Relaxed structures from a DFT study of a Si dangling bond (backed by three Si) near the interface of HfO2/SiO2 on Si(001)

They can include metastable forms and reference structures, such as a clean host or a free molecule. Learned potentials proposed many of the starting structures, and made any amorphous part.

A periodic cell (H7Hf66O260Si244, net moment 1 μB), relaxed in HSE06:
577
Lattice="10.8885 10.8885 0 -10.8885 10.8885 0 1.0762 -0.3654 37.9438" pbc="T T T"
O -2.554 8.098 0.208
O -8.033 13.612 0.152
O 2.879 13.599 0.16
O -2.567 19.008 0.21
Si -1.417 9.255 0.263
Si -6.854 14.733 0.285
Si 4.047 14.731 0.292
Si -1.417 20.152 0.261
Si 1.599 1.723 0.419
Si 2.014 7.049 0.373
Si -6.774 9.386 0.424
Si 4.116 9.382 0.429
Si 1.626 12.594 0.429
Si 2.017 17.938 0.369
Si -3.679 6.966 0.497
Si -3.69 17.874 0.5
Si -1.703 3.57 0.619
Si -3.398 12.652 0.582
Si 7.516 12.68 0.579
Si -1.738 14.418 0.606
Si 0.254 8.143 1.545
Si 0.254 19.032 1.539
Si -8.054 10.938 1.618
Si 2.847 10.93 1.635
Si 3.033 5.456 1.715
Si -5.246 8.189 1.744
Si -2.399 10.887 1.714
Si 8.492 10.901 1.714
Si -5.219 13.661 1.656
Si 5.684 13.664 1.665
Si 3.035 16.345 1.713
Si -2.571 5.38 1.802
Si 5.639 8.195 1.759
Si 0.109 13.657 1.817
Si -2.559 16.268 1.76
Si 0.109 2.758 1.856
Si -1.094 6.79 2.992
Si -9.354 9.53 2.992
Si 1.536 9.526 2.999
Si -3.848 9.562 3.047
Si 7.043 9.572 3.048
Si -6.615 12.262 2.977
Si 4.284 12.262 2.982
Si -1.092 17.672 2.977
Si 1.567 4.155 3.065
Si -6.54 6.796 3.121
Si 4.346 6.795 3.125
Si -3.945 14.989 3.129
Si 1.561 15.044 3.051
Si -1.098 1.289 3.19
Si -3.955 4.104 3.159
Si -1.098 12.186 3.166
Si -2.532 2.704 4.434
Si 0.219 5.485 4.435
Si -7.971 8.187 4.377
Si -2.477 8.158 4.367
Si 2.917 8.184 4.384
Si -5.252 10.912 4.377
Si 5.64 10.913 4.386
Si -7.956 13.624 4.373
Si -2.531 13.594 4.415
Si 2.929 13.625 4.365
Si 0.218 16.372 4.427
Si -2.475 19.043 4.357
Si -5.241 5.464 4.531
Si -10.625 10.831 4.489
Si 0.26 10.838 4.479
Si -5.232 16.348 4.518
Si -1.15 4.088 5.766
Si 4.262 4.077 5.789
Si -3.826 6.831 5.797
Si 1.573 6.84 5.774
Si -6.598 9.54 5.751
Si -1.146 9.498 5.782
Si 4.291 9.539 5.754
Si 6.989 12.25 5.777
Si -9.278 12.256 5.78
Si -3.898 12.252 5.764
Si 1.609 12.256 5.775
Si -1.152 14.975 5.757
Si 4.253 14.967 5.791
Si -3.825 17.717 5.79
Si 1.572 17.729 5.767
Si -1.146 20.377 5.782
Si 0.218 2.724 7.123
Si 2.919 5.467 7.123
Si -5.223 8.188 7.127
Si 5.668 8.185 7.125
Si -7.931 10.902 7.15
Si -2.521 10.885 7.099
Si 2.955 10.904 7.148
Si 8.37 10.879 7.102
Si -5.244 13.614 7.126
Si 0.217 13.613 7.117
Si 5.639 13.616 7.129
Si 2.913 16.358 7.123
Si -2.491 5.444 7.155
Si 0.211 8.158 7.153
Si -2.49 16.332 7.15
Si 0.212 19.042 7.153
Si -1.168 1.357 8.463
Si -3.887 4.079 8.486
Si 1.567 4.111 8.476
Si -6.591 6.807 8.477
Si -1.14 6.806 8.524
Si 4.3 6.806 8.477
Si -9.313 9.525 8.485
Si -3.857 9.546 8.487
Si 1.575 9.527 8.485
Si 7.032 9.542 8.488
Si -1.168 12.248 8.46
Si -6.568 12.265 8.51
Si 4.317 12.265 8.511
Si -3.884 14.968 8.483
Si 1.563 15 8.476
Si -1.14 17.691 8.523
Si 2.958 2.781 9.823
Si -5.238 5.444 9.848
Si 5.652 5.443 9.848
Si -7.933 8.178 9.845
Si 2.956 8.178 9.844
Si 0.172 10.867 9.814
Si 11.062 10.865 9.815
Si -2.536 13.593 9.84
Si 8.351 13.592 9.84
Si 2.956 13.671 9.823
Si 0.215 5.44 9.87
Si -2.519 8.176 9.864
Si 8.371 8.173 9.864
Si -5.19 10.91 9.856
Si 5.698 10.909 9.855
Si 0.214 16.327 9.872
Si 1.566 1.376 11.057
Si 1.565 12.265 11.057
Si -1.2 4.082 11.178
Si -3.898 6.815 11.204
Si 1.589 6.819 11.202
Si 6.991 6.814 11.204
Si -6.529 9.532 11.183
Si -1.179 9.537 11.249
Si 4.359 9.531 11.183
Si 9.709 9.535 11.249
Si -1.2 14.971 11.181
Si 1.589 17.707 11.203
Si 4.319 4.103 11.257
Si -3.858 12.245 11.273
Si 7.03 12.244 11.272
Si 4.318 14.992 11.256
Si 0.177 2.651 12.415
Si -7.917 10.971 12.386
Si 2.971 10.972 12.386
Si 0.176 13.54 12.416
Si -2.548 5.462 12.555
Si 2.968 5.515 12.591
Si -5.204 8.179 12.619
Si 0.223 8.171 12.561
Si 5.685 8.178 12.618
Si -5.209 13.617 12.643
Si 5.679 13.616 12.642
Si -2.548 16.35 12.557
Si 2.968 16.404 12.592
Si 0.223 19.059 12.562
Si -2.555 10.847 12.682
Si 8.334 10.847 12.682
Si 1.532 4.042 13.688
Si -9.218 9.603 13.727
Si 1.67 9.603 13.726
Si 1.532 14.93 13.689
Si -1.157 6.815 13.911
Si -6.608 12.202 13.913
Si -1.1 12.209 13.909
Si 4.28 12.202 13.912
Si 9.789 12.209 13.908
Si -1.157 17.704 13.913
Si -6.634 6.922 14.034
Si 4.254 6.922 14.034
Si -3.874 15.011 14.007
Si 7.014 15.011 14.005
Si -3.881 9.477 14.136
Si 7.007 9.477 14.135
Si 2.621 2.519 15.05
Si 0.045 5.178 15.046
Si 2.621 13.407 15.05
Si 0.046 16.067 15.048
Si 0.564 0.184 15.144
Si 0.564 11.072 15.144
Si -2.163 2.966 15.166
Si -7.607 8.778 15.203
Si 3.281 8.779 15.202
Si -5.788 10.402 15.213
Si 5.1 10.402 15.213
Si -2.162 13.855 15.167
Si -5.032 5.767 15.298
Si 5.857 5.767 15.299
Si -2.644 7.843 15.45
Si 8.244 7.844 15.451
O 1.564 1.395 15.582
O -1.049 4.082 15.645
O 1.564 12.283 15.583
O -1.048 14.971 15.646
O -3.823 6.763 15.751
O 7.065 6.764 15.751
H 0.829 5.801 16.134
H 0.83 16.69 16.135
O 3.04 3.332 16.391
O 3.041 14.219 16.392
O 0.322 10.252 16.546
O -2.719 13.088 16.497
O 8.17 13.088 16.497
O 0.322 21.141 16.545
H -5.508 10.829 16.614
H 5.38 10.829 16.613
O 5.126 5.402 16.708
O 2.501 8.664 16.672
O 5.126 16.29 16.707
O 2.501 19.552 16.672
O -1.974 8.1 16.936
O -1.975 18.989 16.937
Si 1.294 9.372 17.519
Si 1.294 20.26 17.519
Si 2.58 3.394 17.939
Si 2.58 14.282 17.939
O -4.421 14.431 17.892
O 6.467 14.431 17.892
O -0.849 5.931 17.983
Si -3.029 13.613 17.994
Si 7.859 13.612 17.994
O -0.848 16.82 17.984
O 1.063 3.998 18.069
Si 5.312 4.647 18.113
O 1.063 14.887 18.069
Si 5.312 15.535 18.112
Si -1.094 7.52 18.181
O 0.344 8.259 18.204
Si -1.094 18.408 18.181
O 0.343 19.148 18.204
O -1.672 3.494 18.473
O -1.672 14.383 18.474
O 3.821 4.216 18.613
Si -0.393 4.51 18.634
O -8.232 12.802 18.556
O 2.657 12.802 18.557
O 3.821 15.105 18.613
Si -0.393 15.398 18.634
O -8.921 10.273 18.68
O 1.968 10.273 18.681
O -3.42 12.397 18.958
O 7.469 12.398 18.959
O -4.949 5.567 19.288
O 5.939 5.568 19.289
Si -8.83 11.662 19.511
Si 2.059 11.662 19.512
O -1.863 7.765 19.617
O -1.864 18.653 19.617
O 0.554 1.273 19.884
O 0.554 12.162 19.884
O -4.229 10.09 19.972
O 6.659 10.09 19.973
O -0.186 4.743 20.207
Si -3.361 11.447 20.248
Si 7.527 11.448 20.249
O -0.185 15.632 20.208
O -1.769 11.155 20.451
O 9.119 11.155 20.451
Si -4.517 5.197 20.805
Si -4.517 16.086 20.806
O -7.965 11.499 20.859
O 2.924 11.499 20.859
Si -0.505 1.042 21.054
O -3.078 4.545 21.092
Si -0.504 11.931 21.055
O -3.077 15.434 21.093
Si -1.694 7.999 21.216
Si -1.694 18.888 21.216
Hf -4.899 8.811 21.294
Hf 5.99 8.811 21.296
O -5.623 15.065 21.441
O 5.265 15.065 21.44
O -4.525 6.672 21.5
O 6.364 6.672 21.501
O -0.538 8.958 21.616
O -3.826 12.113 21.634
O 7.062 12.113 21.636
O -0.537 19.847 21.615
O 3.24 5.781 21.674
O 3.24 16.669 21.673
Hf -1.183 4.478 21.823
Hf -1.182 15.366 21.823
O -0.861 2.426 21.895
O -6.743 8.248 21.883
O 4.146 8.249 21.882
O -0.86 13.315 21.895
O -3.043 8.568 22.029
O 7.846 8.568 22.03
O -1.58 6.586 22.061
O -1.58 17.475 22.063
O 2.84 3.171 22.177
Si 3.876 4.391 22.2
O 1.551 7.725 22.154
O 2.84 14.059 22.177
Si 3.875 15.279 22.2
O 1.551 18.614 22.154
O 0.151 0.294 22.335
O 0.151 11.183 22.335
Si 3.011 7.21 22.375
Si 3.01 18.098 22.375
O -5.477 10.273 22.576
O 5.412 10.273 22.578
Hf -7.763 11.946 22.772
Hf 3.126 11.946 22.773
O 0.379 4.822 23.149
Hf 0.693 9.254 23.131
Hf 0.692 20.142 23.131
O 0.379 15.71 23.151
Hf -3.319 6.649 23.321
O -8.3 9.981 23.28
O 2.59 9.981 23.282
Hf -3.319 17.538 23.322
Hf -4.318 11.755 23.523
Hf 6.571 11.754 23.525
O -6.008 12.841 23.572
O 4.881 12.841 23.574
O 1.576 1.839 23.723
O 1.577 12.728 23.724
O -4.427 5.027 23.83
O -4.426 15.916 23.831
Hf -0.46 1.562 23.95
O 3.831 4.622 23.854
O -2.043 4.883 23.944
O 3.831 15.51 23.854
O -2.042 15.771 23.945
O 3.343 7.233 24.047
O -5.015 7.625 24.045
O 5.874 7.625 24.046
Hf -0.459 12.451 23.951
O -2.49 12.89 24.003
O 8.398 12.891 24.003
O 3.342 18.12 24.047
Hf -6.451 9.213 24.126
Hf 4.438 9.214 24.128
Hf 1.834 3.849 24.179
Hf 1.834 14.737 24.181
Hf -0.473 6.051 24.729
O 0.565 7.847 24.663
O -0.254 10.632 24.736
O 10.632 10.631 24.735
Hf -0.473 16.939 24.73
O 0.564 18.735 24.662
O -2.171 7.455 24.781
O -2.172 18.343 24.783
O -4.676 10.173 24.893
O 6.212 10.173 24.896
Hf 5.035 5.938 24.995
Hf -3.398 14.514 25.018
Hf 7.491 14.515 25.018
Hf 5.035 16.826 24.994
O -7.184 11.237 25.069
O 3.704 11.237 25.072
O 0.107 3.081 25.261
O 0.107 13.97 25.263
O 1.366 5.503 25.456
O -4.324 12.585 25.525
O 6.566 12.584 25.527
O 1.366 16.391 25.457
Hf -6.361 13.095 25.706
Hf 4.528 13.094 25.709
O 2.704 3.024 25.894
O 2.705 13.912 25.895
O -5.312 14.914 25.936
O 5.576 14.914 25.935
Hf 2.149 7.334 26.012
O -7.188 8.792 26.026
O 3.702 8.791 26.028
Hf 2.148 18.222 26.012
O -4.199 6.286 26.334
O 6.688 6.288 26.337
O 3.746 6.043 26.511
O -2.285 9.782 26.519
O 8.603 9.782 26.521
O 3.745 16.932 26.511
O -1.111 6.012 26.605
O -1.109 16.901 26.607
Hf -2.594 7.595 26.782
Hf 8.293 7.597 26.784
Hf -0.366 10.443 26.79
Hf 10.521 10.445 26.79
Hf -4.067 10.659 26.753
Hf 6.821 10.661 26.756
O 1.45 0.789 26.86
O -2.912 3.77 26.914
O 1.276 9.137 26.875
Hf -7.875 10.487 26.912
Hf 3.015 10.486 26.915
O 1.452 11.678 26.864
O -2.912 14.659 26.913
O 1.274 20.025 26.873
O -0.966 1.472 27.048
O -0.965 12.36 27.046
Hf 0.929 2.727 27.163
Hf 0.93 13.614 27.165
O -6.206 11.807 27.348
O 4.686 11.804 27.351
O -4.389 8.842 27.563
O 6.5 8.844 27.57
Hf -4.385 4.934 27.902
Hf -4.386 15.823 27.902
O -0.919 7.947 28.019
O -0.92 18.836 28.02
O 1.934 6.916 28.067
O 1.932 17.802 28.067
O -0.511 3.929 28.204
O -3.638 12.044 28.18
O 7.253 12.044 28.185
O -0.513 14.818 28.212
O 2.234 3.801 28.322
O 2.233 14.686 28.323
Hf -2.025 13.398 28.381
Hf 8.865 13.402 28.384
Hf 3.372 5.484 28.496
O -2.869 6.19 28.549
O -5.988 14.588 28.477
O 4.902 14.587 28.475
Hf 3.371 16.369 28.495
O -2.867 17.074 28.553
Hf -0.938 5.874 28.747
Hf -0.935 16.763 28.743
O -5.68 6.415 28.849
O 5.209 6.418 28.85
O -8.12 9.728 28.873
O 2.771 9.729 28.878
O -0.272 10.34 28.869
O 10.616 10.34 28.87
Hf 0.827 8.525 28.976
Hf 0.827 19.413 28.976
Hf -5.304 12.78 29.203
Hf 5.587 12.783 29.208
O 0.914 1.884 29.362
Hf -5.126 8.353 29.393
Hf 5.758 8.357 29.399
O 0.911 12.774 29.365
O -3.597 14.369 29.412
O 7.292 14.369 29.414
O -5.494 10.504 29.65
O 5.393 10.507 29.658
O -7.17 12.411 29.899
O 3.719 12.415 29.901
O 0.17 6.951 30.111
O 0.167 17.837 30.111
Hf 2.349 2.988 30.205
Hf 2.345 13.876 30.211
O -1.635 12.761 30.265
O 9.261 12.77 30.27
O 2.885 5.123 30.378
O -3.517 8.237 30.379
O 7.366 8.229 30.384
O 2.879 16.008 30.376
Hf -7.291 10.382 30.526
Hf 3.595 10.387 30.532
Hf -0.006 11.387 30.582
Hf 10.887 11.386 30.583
O -1.347 4.656 30.765
O -1.348 15.52 30.811
O -6.475 8.503 30.901
O 4.411 8.508 30.911
O 0.904 9.372 30.883
O 0.905 20.258 30.882
O -5.038 13.381 31.247
O 5.855 13.385 31.251
Hf -2.97 14.144 31.397
Hf 7.925 14.14 31.404
O 1.936 0.859 31.607
O 1.937 11.749 31.604
O 1.064 3.699 31.672
O 1.07 14.58 31.692
Si -3.175 8.429 31.943
Si 7.714 8.42 31.948
Si -0.304 4.506 31.978
Si -0.299 15.382 32.021
O 3.514 3.405 32.058
O -3.816 4.932 32.096
Hf 0.273 7.877 32.141
O 3.52 14.296 32.057
O -3.829 15.817 32.092
Hf 0.274 18.761 32.14
O -1.716 7.866 32.194
O -1.714 18.748 32.193
O 2.402 7.227 32.263
O -3.421 9.973 32.325
O 7.468 9.963 32.332
O -1.007 10.997 32.282
O 9.88 10.995 32.279
O 2.406 18.116 32.259
Hf 2.52 5.202 32.463
Si -6.064 13.493 32.514
Si 4.828 13.494 32.517
Hf 2.525 16.091 32.463
O 0.355 5.826 32.616
O -3.056 12.62 32.643
O 7.822 12.608 32.64
O 0.364 16.716 32.625
O -7.684 9.851 32.701
O 3.195 9.857 32.714
O -4.374 7.605 32.762
O 6.517 7.599 32.773
Si 8.415 11.147 32.933
Si -2.473 11.154 32.933
O -6.65 12.017 32.88
O 4.237 12.02 32.882
O 4.735 5.971 32.962
Hf -6.828 7.97 32.964
Hf 4.055 7.972 32.971
Si -8.157 11.371 32.996
Si 2.726 11.381 32.999
O 4.738 16.857 32.95
O -1.106 3.602 33.094
Si -4.504 5.955 33.101
Si 6.383 5.951 33.108
O -1.068 14.497 33.168
O 0.295 8.716 33.937
O -5.463 14.195 33.855
O 5.425 14.195 33.861
O 0.295 19.603 33.935
O 1.913 0.787 34.316
O 1.896 11.712 34.307
O 2.442 5.222 34.422
O 2.449 16.105 34.423
O -3.7 5.852 34.516
O -3.685 16.723 34.513
O -2.624 10.966 34.553
O 8.271 10.965 34.556
Si -0.898 3.442 34.752
O 3.414 7.638 34.825
Si -0.89 14.33 34.823
O 3.423 18.521 34.819
O 0.624 2.886 35.102
O 0.622 13.781 35.221
O 3.484 2.525 35.342
O -1.26 4.911 35.305
O -1.628 7.462 35.255
O -2.091 13.386 35.305
O 8.8 13.397 35.272
O -1.621 18.339 35.254
Si 2.446 6.47 35.444
Si -0.135 8.138 35.369
O 3.49 13.414 35.359
Si -5.78 13.674 35.382
Si 5.114 13.675 35.389
O -1.265 15.788 35.399
Si 2.454 17.356 35.441
Si -0.131 19.022 35.367
Si 1.954 1.949 35.456
Si -2.406 6.063 35.486
O -4.689 12.456 35.523
O 6.208 12.457 35.524
Si 1.963 12.832 35.488
Si -2.411 16.95 35.506
Si -3.079 12.126 35.578
Si 7.819 12.135 35.57
O 0.939 6.989 35.734
O 0.948 17.879 35.73
O -0.085 9.214 36.614
O -5.456 14.676 36.627
O 5.444 14.676 36.634
O -0.083 20.101 36.611
O 1.87 1.249 36.914
O 2.872 5.906 36.907
O 1.917 12.079 36.92
O 2.878 16.792 36.904
O -3.031 6 36.982
O -3.072 16.931 36.987
O -2.763 11.65 37.078
O 8.153 11.681 37.073
H -0.149 3.63 37.233
H -5.052 9.594 37.158
H 5.839 9.592 37.164
O -6.781 7.891 37.896
O 4.107 7.889 37.9
